Relaxed surfaces of MgSnCu2S4 (I-42m)

Miller indices refer to the conventional cell with roughly a = 5.5 Å, c = 10.8 Å. A slab's termination, or an adsorbate's site, needn't be the most stable one. Unless it was free, the lattice is the bulk crystal's, which may come from another functional.

A (001) slab (6 Cu, 3 Mg, 12 S and 3 Sn atoms), relaxed in r2SCAN:
24
Lattice="5.5221 0 0 0 5.5221 0 0 0 30.5404" pbc="T T F"
Cu 0 2.761 8.205
S 4.011 1.284 8.36
S 1.511 4.238 8.36
Mg 0 0 9.85
Sn 2.761 2.761 9.85
S 1.393 1.397 11.336
S 4.129 4.125 11.336
Cu 2.761 0 12.567
Cu 0 2.761 12.563
S 4.15 1.37 13.801
S 1.372 4.152 13.801
Sn 0 0 15.27
Mg 2.761 2.761 15.27
S 1.372 1.37 16.739
S 4.15 4.152 16.739
Cu 2.761 0 17.974
Cu 0 2.761 17.978
S 4.129 1.397 19.205
S 1.393 4.125 19.205
Mg 0 0 20.691
Sn 2.761 2.761 20.691
S 1.511 1.284 22.18
S 4.011 4.238 22.18
Cu 0 2.761 22.336

A (001) slab (6 Cu, 3 Mg, 12 S and 3 Sn atoms), relaxed in r2SCAN with the first 8 atoms held:
24
Lattice="5.5221 0 0 0 5.5221 0 0 0 29.3061" pbc="T T F"
Cu 2.761 0 12.567
Cu 0 2.761 12.567
S 4.133 1.389 13.801
S 1.389 4.133 13.801
Mg 0 0 15.27
Sn 2.761 2.761 15.27
S 1.389 1.389 16.739
S 4.133 4.133 16.739
Cu 2.761 0 7.525
Cu 0 2.761 7.525
S 3.928 1.594 8.14
S 1.594 3.928 8.14
Sn 0 0 9.713
Mg 2.761 2.761 9.98
S 1.358 1.358 11.337
S 4.165 4.165 11.337
Cu 2.761 0 18.034
Cu 0 2.761 18.034
S 4.167 1.355 19.203
S 1.355 4.167 19.203
Mg 2.761 2.761 20.73
Sn 0 0 20.806
S 1.371 1.371 22.13
S 4.151 4.151 22.13
